Relaxed surfaces of Y10N12Hf (I4mm)

Miller indices refer to the conventional cell with roughly a = 3.4 Å, c = 115.0 Å. A slab's termination, or an adsorbate's site, needn't be the most stable one. Unless it was free, the lattice is the bulk crystal's, which may come from another functional.

A (112) slab (10 Hf, 120 N and 100 Y atoms), relaxed in r2SCAN with the first 84 atoms held:
230
Lattice="4.8408 0 0 0 57.4996 0 0 0 27.2863" pbc="T T F"
N 0 34.204 11.513
Y 2.42 34.172 11.512
Y 0 36.625 11.615
N 2.42 36.67 11.617
N 0 39.139 11.721
Y 2.42 39.077 11.718
Y 0 41.531 11.822
N 2.42 41.614 11.825
Y 2.42 43.979 11.925
N 0 44.08 11.929
Y 0 46.463 12.03
N 2.42 46.622 12.036
N 0 48.845 12.13
Hf 2.42 48.838 12.13
N 2.42 50.948 12.219
Y 0 51.203 12.229
N 0 53.688 12.334
N 0 54.813 12.381
Y 0 57.307 12.487
N 2.42 57.494 12.494
Y 2.42 2.274 12.59
N 0 2.394 12.596
Y 0 4.731 12.694
N 2.42 4.883 12.7
Y 2.42 7.243 12.8
N 0 7.442 12.808
Hf 0 9.619 12.9
N 2.42 9.619 12.9
N 0 11.806 12.992
Y 2.42 11.988 13
N 2.42 14.368 13.1
Y 0 14.47 13.104
N 0 16.836 13.204
Y 2.42 16.911 13.207
N 2.42 19.311 13.308
Y 0 19.359 13.31
N 0 21.779 13.412
Y 2.42 21.808 13.413
N 2.42 24.245 13.516
Y 0 24.259 13.517
N 0 26.709 13.62
Y 2.42 26.711 13.62
Y 0 29.163 13.723
N 2.42 29.173 13.724
N 0 31.637 13.828
Y 2.42 31.617 13.827
Y 0 34.07 13.93
N 2.42 34.102 13.931
Y 2.42 36.523 14.033
N 0 36.568 14.035
Y 0 38.975 14.137
N 2.42 39.037 14.139
Y 2.42 41.429 14.24
N 0 41.512 14.244
Y 0 43.877 14.343
N 2.42 43.979 14.348
Y 2.42 46.361 14.448
N 0 46.52 14.455
Hf 0 48.737 14.548
N 2.42 48.743 14.548
N 0 50.846 14.637
Y 2.42 51.101 14.648
N 2.42 53.586 14.752
N 2.42 54.711 14.8
Y 2.42 57.205 14.905
N 0 57.392 14.913
Y 0 2.172 15.009
N 2.42 2.292 15.014
Y 2.42 4.629 15.112
N 0 4.781 15.119
Y 0 7.142 15.218
N 2.42 7.34 15.226
N 0 9.517 15.318
Hf 2.42 9.517 15.318
N 2.42 11.704 15.41
Y 0 11.886 15.418
N 0 14.266 15.518
Y 2.42 14.368 15.523
N 2.42 16.734 15.622
Y 0 16.809 15.625
N 0 19.209 15.727
Y 2.42 19.257 15.729
Y 0 21.706 15.832
N 2.42 21.677 15.831
Y 0 0.307 7.762
N 2.42 0.363 7.796
N 0 2.648 7.826
Y 2.42 2.605 7.813
Y 0 5.01 7.904
N 2.42 5.144 7.939
Y 2.42 7.511 8.04
N 0 7.697 8.081
Y 2.42 12.162 8.23
N 0 11.955 8.253
N 2.42 14.552 8.313
Y 0 14.684 8.287
N 2.42 9.822 8.409
N 0 17.018 8.397
Y 2.42 17.116 8.378
Hf 0 9.82 8.454
N 2.42 19.506 8.502
Y 0 19.569 8.474
N 0 21.977 8.609
Y 2.42 22.017 8.577
N 2.42 24.449 8.717
Y 0 24.468 8.682
N 0 26.917 8.824
Y 2.42 26.92 8.787
Y 0 29.374 8.893
N 2.42 29.385 8.93
Y 2.42 31.829 9.005
N 0 31.859 9.044
Y 0 34.282 9.124
N 2.42 34.322 9.162
Y 2.42 36.732 9.233
N 0 36.784 9.269
Y 0 39.184 9.338
N 2.42 39.251 9.372
Y 2.42 41.638 9.443
N 0 41.727 9.472
Y 0 44.075 9.552
N 2.42 44.182 9.581
Y 2.42 46.56 9.645
N 0 46.721 9.675
N 0 50.936 9.916
Y 2.42 51.21 9.943
N 0 0.144 10.005
Hf 0 48.891 10.017
N 2.42 48.909 9.968
N 2.42 53.742 10.135
Y 2.42 57.439 10.063
Y 0 2.448 10.216
N 2.42 2.531 10.169
N 0 4.968 10.237
N 2.42 54.869 10.18
Y 2.42 4.887 10.285
Y 0 7.311 10.44
N 2.42 7.49 10.407
N 0 9.727 10.56
Hf 2.42 9.73 10.588
N 2.42 11.984 10.588
Y 0 12.151 10.637
N 0 14.52 10.627
Y 2.42 14.568 10.67
N 2.42 16.976 10.724
Y 0 17.01 10.766
N 0 19.438 10.826
Y 2.42 19.455 10.861
N 2.42 21.898 10.931
Y 0 21.907 10.963
N 0 24.357 11.042
Y 2.42 24.36 11.067
N 2.42 26.816 11.148
Y 0 26.815 11.173
N 0 29.276 11.254
Y 2.42 29.269 11.278
Y 0 31.721 11.391
N 2.42 31.736 11.363
N 0 24.142 15.981
Y 2.42 24.157 15.953
Y 0 26.61 16.065
N 2.42 26.601 16.089
N 0 29.061 16.195
Y 2.42 29.064 16.171
Y 0 31.519 16.276
N 2.42 31.52 16.3
N 0 33.979 16.411
Y 2.42 33.974 16.381
Y 0 36.426 16.483
N 2.42 36.439 16.515
N 0 38.901 16.62
Y 2.42 38.877 16.584
Y 0 41.32 16.681
N 2.42 41.365 16.72
N 0 43.821 16.811
Y 2.42 43.756 16.774
Y 0 46.171 16.799
N 2.42 46.349 16.846
N 0 48.619 16.84
Hf 2.42 48.613 16.813
N 2.42 50.768 17.007
Y 0 51.127 16.976
N 0 53.562 17.065
N 0 54.696 17.135
Y 0 57.197 17.193
N 2.42 57.432 17.166
Y 2.42 2.121 17.394
N 0 2.246 17.363
Hf 0 9.433 17.433
Y 0 4.549 17.482
N 2.42 4.743 17.457
N 2.42 9.437 17.476
Y 2.42 7.074 17.605
N 0 7.301 17.587
N 0 11.565 17.77
Y 2.42 11.767 17.801
N 2.42 14.153 17.871
Y 0 14.274 17.894
N 0 16.609 17.979
Y 2.42 16.704 18.005
N 2.42 19.089 18.079
Y 0 19.157 18.111
N 0 21.549 18.183
Y 2.42 21.603 18.219
N 2.42 24.015 18.3
Y 0 24.054 18.338
N 0 26.488 18.413
Y 2.42 26.509 18.45
N 2.42 28.956 18.519
Y 0 28.962 18.557
N 0 31.424 18.625
Y 2.42 31.415 18.662
N 2.42 33.892 18.732
Y 0 33.867 18.767
N 0 36.364 18.838
Y 2.42 36.318 18.87
N 2.42 38.836 18.943
Hf 0 48.508 18.936
Y 0 38.766 18.972
N 0 41.32 19.046
N 2.42 48.519 19.009
Y 2.42 41.219 19.07
N 2.42 43.784 19.124
Y 0 43.661 19.159
Y 2.42 46.169 19.205
N 0 46.337 19.173
N 2.42 53.379 19.196
N 2.42 54.489 19.231
N 0 50.537 19.253
Y 2.42 50.761 19.264

A (116) slab (10 Hf, 120 N and 100 Y atoms), relaxed in r2SCAN with the first 148 atoms held:
230
Lattice="4.8408 0 0 0 57.9058 0 0 0 31.3431" pbc="T T F"
N 0 14.166 11.879
Y 2.42 14.267 11.892
Y 0 34.033 11.95
N 2.42 34.065 11.954
N 0 53.717 11.998
N 0 54.833 12.14
N 2.42 16.616 12.189
Y 0 16.691 12.198
N 0 36.514 12.264
Y 2.42 36.469 12.258
N 0 19.075 12.499
Y 2.42 19.122 12.505
Y 0 57.31 12.453
N 2.42 57.495 12.476
Y 0 38.904 12.566
N 2.42 38.966 12.574
Y 2.42 1.853 12.762
N 0 1.973 12.777
N 2.42 21.525 12.809
Y 0 21.554 12.813
Y 2.42 41.341 12.874
N 0 41.424 12.884
Y 0 4.293 13.071
N 2.42 4.444 13.09
N 0 23.974 13.118
Y 2.42 23.987 13.12
Y 0 43.772 13.181
N 2.42 43.872 13.194
Y 2.42 6.788 13.386
N 0 6.985 13.411
Y 0 26.422 13.428
N 2.42 26.421 13.428
Y 2.42 46.238 13.493
N 0 46.396 13.513
Hf 0 9.147 13.684
N 2.42 9.147 13.684
N 0 28.867 13.737
Y 2.42 28.858 13.736
Hf 0 48.597 13.791
N 2.42 48.603 13.792
N 0 11.319 13.959
Y 2.42 11.5 13.981
Y 0 31.294 14.044
N 2.42 31.314 14.046
N 0 50.691 14.056
Y 2.42 50.945 14.088
N 2.42 13.863 14.28
Y 0 13.964 14.293
Y 2.42 33.73 14.352
N 0 33.761 14.356
N 2.42 53.413 14.4
N 2.42 54.529 14.541
N 0 16.313 14.59
Y 2.42 16.387 14.599
Y 0 36.165 14.659
N 2.42 36.211 14.665
Y 0 18.819 14.907
N 2.42 18.771 14.901
Y 2.42 57.006 14.854
N 0 57.192 14.877
Y 2.42 38.601 14.967
N 0 38.662 14.975
Y 0 1.55 15.164
N 2.42 1.669 15.179
N 0 21.221 15.21
Y 2.42 21.25 15.214
Y 0 41.037 15.275
N 2.42 41.12 15.286
Y 2.42 3.99 15.472
N 0 4.141 15.491
Y 0 23.684 15.521
N 2.42 23.67 15.52
Y 2.42 43.468 15.582
N 0 43.569 15.595
Y 0 6.484 15.787
N 2.42 6.682 15.812
N 0 26.117 15.829
Y 2.42 26.119 15.829
Y 0 45.934 15.894
N 2.42 46.092 15.914
N 0 8.843 16.085
Hf 2.42 8.843 16.085
Y 0 28.554 16.137
N 2.42 28.564 16.138
N 0 48.3 16.193
Hf 2.42 48.294 16.192
N 2.42 11.015 16.36
Y 0 11.196 16.383
N 0 31.01 16.448
Y 2.42 30.99 16.445
N 2.42 50.388 16.457
Y 0 50.641 16.489
N 0 13.559 16.681
Y 2.42 13.66 16.694
Y 0 33.426 16.753
N 2.42 33.458 16.757
N 0 53.11 16.801
N 0 54.226 16.942
N 2.42 16.009 16.991
Y 0 16.084 17.001
N 0 35.907 17.066
Y 2.42 35.862 17.061
N 0 18.468 17.302
Y 2.42 18.515 17.308
Y 0 56.703 17.255
N 2.42 56.888 17.279
Y 0 38.297 17.369
N 2.42 38.359 17.376
Y 2.42 1.246 17.565
N 0 1.366 17.58
Y 0 20.947 17.615
N 2.42 20.918 17.612
Y 2.42 40.734 17.677
N 0 40.817 17.687
Y 0 3.686 17.873
N 2.42 3.837 17.892
N 0 23.367 17.921
Y 2.42 23.38 17.923
Y 0 43.165 17.984
N 2.42 43.265 17.997
Y 2.42 6.181 18.189
N 0 6.378 18.214
Y 0 25.815 18.231
N 2.42 25.814 18.23
Y 2.42 45.631 18.295
N 0 45.789 18.315
Hf 0 8.539 18.487
N 2.42 8.539 18.487
N 0 28.26 18.54
Y 2.42 28.251 18.538
Hf 0 47.99 18.594
N 2.42 47.996 18.594
N 0 10.712 18.761
Y 2.42 10.892 18.784
Y 0 30.687 18.846
N 2.42 30.707 18.849
N 0 50.084 18.858
Y 2.42 50.338 18.89
N 2.42 13.256 19.083
Y 0 13.357 19.096
Y 2.42 33.123 19.154
N 0 33.154 19.158
N 2.42 52.806 19.202
N 2.42 53.922 19.344
N 0 15.706 19.392
Y 2.42 15.78 19.402
Y 0 35.558 19.462
N 2.42 35.604 19.468
Y 0 0.329 7.769
N 2.42 0.376 7.813
N 0 2.634 8.031
Y 2.42 2.623 7.998
Y 0 4.999 8.322
N 2.42 5.094 8.362
Y 2.42 7.458 8.664
N 0 7.624 8.717
N 2.42 9.723 9.219
Hf 0 9.716 9.27
N 0 11.866 9.253
Y 2.42 12.063 9.252
N 2.42 14.454 9.544
Y 0 14.561 9.536
N 0 16.887 9.847
Y 2.42 16.979 9.833
Y 2.42 57.79 10.041
N 0 57.851 10.002
Y 0 19.42 10.14
N 2.42 19.355 10.16
Y 0 2.264 10.405
N 2.42 2.277 10.354
Y 2.42 21.853 10.446
N 0 21.804 10.473
N 0 4.719 10.637
Y 2.42 4.675 10.685
Y 0 24.29 10.754
N 2.42 24.256 10.784
Y 0 7.057 11.045
N 2.42 7.215 11.017
N 0 26.705 11.094
Y 2.42 26.725 11.061
N 0 9.443 11.365
Hf 2.42 9.445 11.384
Y 0 29.161 11.369
N 2.42 29.155 11.402
N 2.42 11.684 11.579
Y 0 11.843 11.647
N 0 31.602 11.71
Y 2.42 31.598 11.669
N 2.42 18.165 19.641
Y 0 18.216 19.68
N 0 38.022 19.83
Y 2.42 38 19.786
N 0 20.615 19.945
Y 2.42 20.649 19.982
Y 0 40.425 20.095
N 2.42 40.464 20.142
Y 0 23.084 20.29
N 2.42 23.064 20.252
Y 2.42 42.845 20.392
N 0 42.899 20.442
N 0 25.511 20.561
Y 2.42 25.52 20.598
Y 0 45.248 20.617
N 2.42 45.42 20.692
Hf 2.42 47.656 20.833
Y 0 27.956 20.906
N 2.42 27.958 20.87
N 0 47.683 20.866
N 0 30.404 21.18
Y 2.42 30.393 21.214
N 2.42 49.82 21.242
Y 0 50.104 21.2
N 0 52.635 21.268
N 0 53.748 21.258
Y 0 32.829 21.522
N 2.42 32.851 21.489
N 0 35.292 21.807
Y 2.42 35.259 21.83
N 2.42 37.745 22.135
Y 0 37.681 22.152
Y 2.42 40.115 22.465
N 0 40.216 22.455
N 2.42 42.672 22.747
Y 0 42.535 22.759
Y 2.42 45.024 23.02
N 0 45.22 23.009
Hf 0 47.373 22.952
N 2.42 47.398 23.046
N 0 49.398 23.437
Y 2.42 49.535 23.476

A (116) slab (10 Hf, 120 N and 100 Y atoms), relaxed in r2SCAN with the first 150 atoms held:
230
Lattice="4.8408 0 0 0 57.9058 0 0 0 31.7961" pbc="T T F"
N 0 14.166 11.879
Y 2.42 14.267 11.892
Y 0 34.033 11.95
N 2.42 34.065 11.954
N 2.42 16.616 12.189
Y 0 16.691 12.198
N 0 36.514 12.264
Y 2.42 36.469 12.258
N 0 19.075 12.499
Y 2.42 19.122 12.505
Y 0 57.31 12.453
N 2.42 57.495 12.476
Y 0 38.904 12.566
N 2.42 38.966 12.574
Y 2.42 1.853 12.762
N 0 1.973 12.777
N 2.42 21.525 12.809
Y 0 21.554 12.813
Y 2.42 41.341 12.874
N 0 41.424 12.884
Y 0 4.293 13.071
N 2.42 4.444 13.09
N 0 23.974 13.118
Y 2.42 23.987 13.12
Y 0 43.772 13.181
N 2.42 43.872 13.194
Y 2.42 6.788 13.386
N 0 6.985 13.411
Y 0 26.422 13.428
N 2.42 26.421 13.428
Y 2.42 46.238 13.493
N 0 46.396 13.513
Hf 0 9.147 13.684
N 2.42 9.147 13.684
N 0 28.867 13.737
Y 2.42 28.858 13.736
Hf 0 48.597 13.791
N 2.42 48.603 13.792
N 0 11.319 13.959
Y 2.42 11.5 13.981
Y 0 31.294 14.044
N 2.42 31.314 14.046
N 0 50.691 14.056
Y 2.42 50.945 14.088
N 2.42 13.863 14.28
Y 0 13.964 14.293
Y 2.42 33.73 14.352
N 0 33.761 14.356
N 2.42 53.413 14.4
N 2.42 54.529 14.541
N 0 16.313 14.59
Y 2.42 16.387 14.599
Y 0 36.165 14.659
N 2.42 36.211 14.665
Y 0 18.819 14.907
N 2.42 18.771 14.901
Y 2.42 57.006 14.854
N 0 57.192 14.877
Y 2.42 38.601 14.967
N 0 38.662 14.975
Y 0 1.55 15.164
N 2.42 1.669 15.179
N 0 21.221 15.21
Y 2.42 21.25 15.214
Y 0 41.037 15.275
N 2.42 41.12 15.286
Y 2.42 3.99 15.472
N 0 4.141 15.491
Y 0 23.684 15.521
N 2.42 23.67 15.52
Y 2.42 43.468 15.582
N 0 43.569 15.595
Y 0 6.484 15.787
N 2.42 6.682 15.812
N 0 26.117 15.829
Y 2.42 26.119 15.829
Y 0 45.934 15.894
N 2.42 46.092 15.914
N 0 8.843 16.085
Hf 2.42 8.843 16.085
Y 0 28.554 16.137
N 2.42 28.564 16.138
N 0 48.3 16.193
Hf 2.42 48.294 16.192
N 2.42 11.015 16.36
Y 0 11.196 16.383
N 0 31.01 16.448
Y 2.42 30.99 16.445
N 2.42 50.388 16.457
Y 0 50.641 16.489
N 0 13.559 16.681
Y 2.42 13.66 16.694
Y 0 33.426 16.753
N 2.42 33.458 16.757
N 0 53.11 16.801
N 0 54.226 16.942
N 2.42 16.009 16.991
Y 0 16.084 17.001
N 0 35.907 17.066
Y 2.42 35.862 17.061
N 0 18.468 17.302
Y 2.42 18.515 17.308
Y 0 56.703 17.255
N 2.42 56.888 17.279
Y 0 38.297 17.369
N 2.42 38.359 17.376
Y 2.42 1.246 17.565
N 0 1.366 17.58
Y 0 20.947 17.615
N 2.42 20.918 17.612
Y 2.42 40.734 17.677
N 0 40.817 17.687
Y 0 3.686 17.873
N 2.42 3.837 17.892
N 0 23.367 17.921
Y 2.42 23.38 17.923
Y 0 43.165 17.984
N 2.42 43.265 17.997
Y 2.42 6.181 18.189
N 0 6.378 18.214
Y 0 25.815 18.231
N 2.42 25.814 18.23
Y 2.42 45.631 18.295
N 0 45.789 18.315
Hf 0 8.539 18.487
N 2.42 8.539 18.487
N 0 28.26 18.54
Y 2.42 28.251 18.538
Hf 0 47.99 18.594
N 2.42 47.996 18.594
N 0 10.712 18.761
Y 2.42 10.892 18.784
Y 0 30.687 18.846
N 2.42 30.707 18.849
N 0 50.084 18.858
Y 2.42 50.338 18.89
N 2.42 13.256 19.083
Y 0 13.357 19.096
Y 2.42 33.123 19.154
N 0 33.154 19.158
N 2.42 52.806 19.202
N 2.42 53.922 19.344
N 0 15.706 19.392
Y 2.42 15.78 19.402
Y 0 35.558 19.462
N 2.42 35.604 19.468
Y 0 18.212 19.709
N 2.42 18.164 19.703
Y 2.42 37.994 19.77
N 0 38.055 19.778
Y 0 0.326 7.773
N 2.42 0.366 7.816
N 0 2.617 8.034
Y 2.42 2.625 7.999
Y 0 5.004 8.325
N 2.42 5.082 8.357
Y 2.42 7.456 8.665
N 0 7.613 8.716
N 2.42 9.719 9.217
Hf 0 9.712 9.269
N 0 11.861 9.252
Y 2.42 12.06 9.253
N 2.42 14.453 9.543
Y 0 14.56 9.536
N 0 16.886 9.846
Y 2.42 16.979 9.833
N 0 57.823 10.03
Y 2.42 57.802 10.039
Y 0 19.42 10.14
N 2.42 19.354 10.16
Y 0 2.274 10.402
N 2.42 2.266 10.353
Y 2.42 21.854 10.446
N 0 21.803 10.472
N 0 4.708 10.637
Y 2.42 4.683 10.686
Y 0 24.29 10.754
N 2.42 24.256 10.783
Y 0 7.058 11.046
N 2.42 7.209 11.015
N 0 26.705 11.094
Y 2.42 26.725 11.062
N 0 9.442 11.364
Hf 2.42 9.442 11.384
Y 0 29.161 11.37
N 2.42 29.155 11.402
N 2.42 11.683 11.578
Y 0 11.84 11.647
N 0 31.603 11.71
Y 2.42 31.598 11.67
N 0 20.618 19.948
Y 2.42 20.647 19.99
Y 0 40.429 20.086
N 2.42 40.47 20.134
Y 0 23.083 20.29
N 2.42 23.067 20.254
Y 2.42 42.847 20.392
N 0 42.903 20.437
N 0 25.515 20.561
Y 2.42 25.519 20.598
Y 0 45.247 20.62
N 2.42 45.415 20.685
Hf 2.42 47.661 20.847
Y 0 27.956 20.906
N 2.42 27.962 20.871
N 0 47.679 20.87
N 0 30.41 21.18
Y 2.42 30.393 21.214
N 2.42 49.818 21.221
Y 0 50.103 21.212
Y 0 32.829 21.522
N 2.42 32.857 21.489
N 0 52.599 21.481
N 0 53.705 21.596
N 0 35.306 21.8
Y 2.42 35.266 21.829
Y 0 37.694 22.137
N 2.42 37.746 22.118
N 0 40.209 22.445
Y 2.42 40.121 22.456
N 2.42 42.66 22.738
Y 0 42.541 22.759
Y 2.42 45.029 23.021
N 0 45.2 23.004
Hf 0 47.375 22.957
N 2.42 47.385 23.033
N 0 49.386 23.428
Y 2.42 49.582 23.478
N 2.42 52.178 23.871
N 2.42 53.284 23.938
